Relaxed surfaces of Sr3Zn2Sn2 (Immm)

Miller indices refer to the conventional cell with roughly a = 4.6 Å, b = 4.9 Å, c = 19.4 Å. A slab's termination, or an adsorbate's site, needn't be the most stable one. Unless it was free, the lattice is the bulk crystal's, which may come from another functional.

A (001) slab (2 Sn, 3 Sr and 2 Zn atoms), relaxed in RPBE:
7
Lattice="4.6911 0 0 0 4.9707 0 0 0 22.578" pbc="T T F"
Sr 2.346 0 7.778
Sn 0 2.485 8.535
Zn 2.346 2.485 10.017
Sr 0 0 11.289
Zn 2.346 2.485 12.561
Sn 0 2.485 14.043
Sr 2.346 0 14.8

A (001) slab (4 Sn, 6 Sr and 4 Zn atoms), relaxed in RPBE with the first 8 atoms held:
14
Lattice="4.6911 4.9707 0 -4.6911 4.9707 0 0 0 22.578" pbc="T T F"
Sr -2.346 4.971 6.528
Sr 2.346 4.971 6.528
Sn 0 2.485 7.285
Sn 0 7.456 7.285
Zn -2.346 2.485 8.767
Zn 2.346 2.485 8.767
Sr 0 0 10.039
Sr 0 4.971 10.039
Zn -2.346 2.485 11.307
Zn 2.346 2.485 11.307
Sn 0 2.485 12.789
Sn 0 7.455 12.789
Sr -2.345 4.969 13.537
Sr 2.345 4.969 13.537
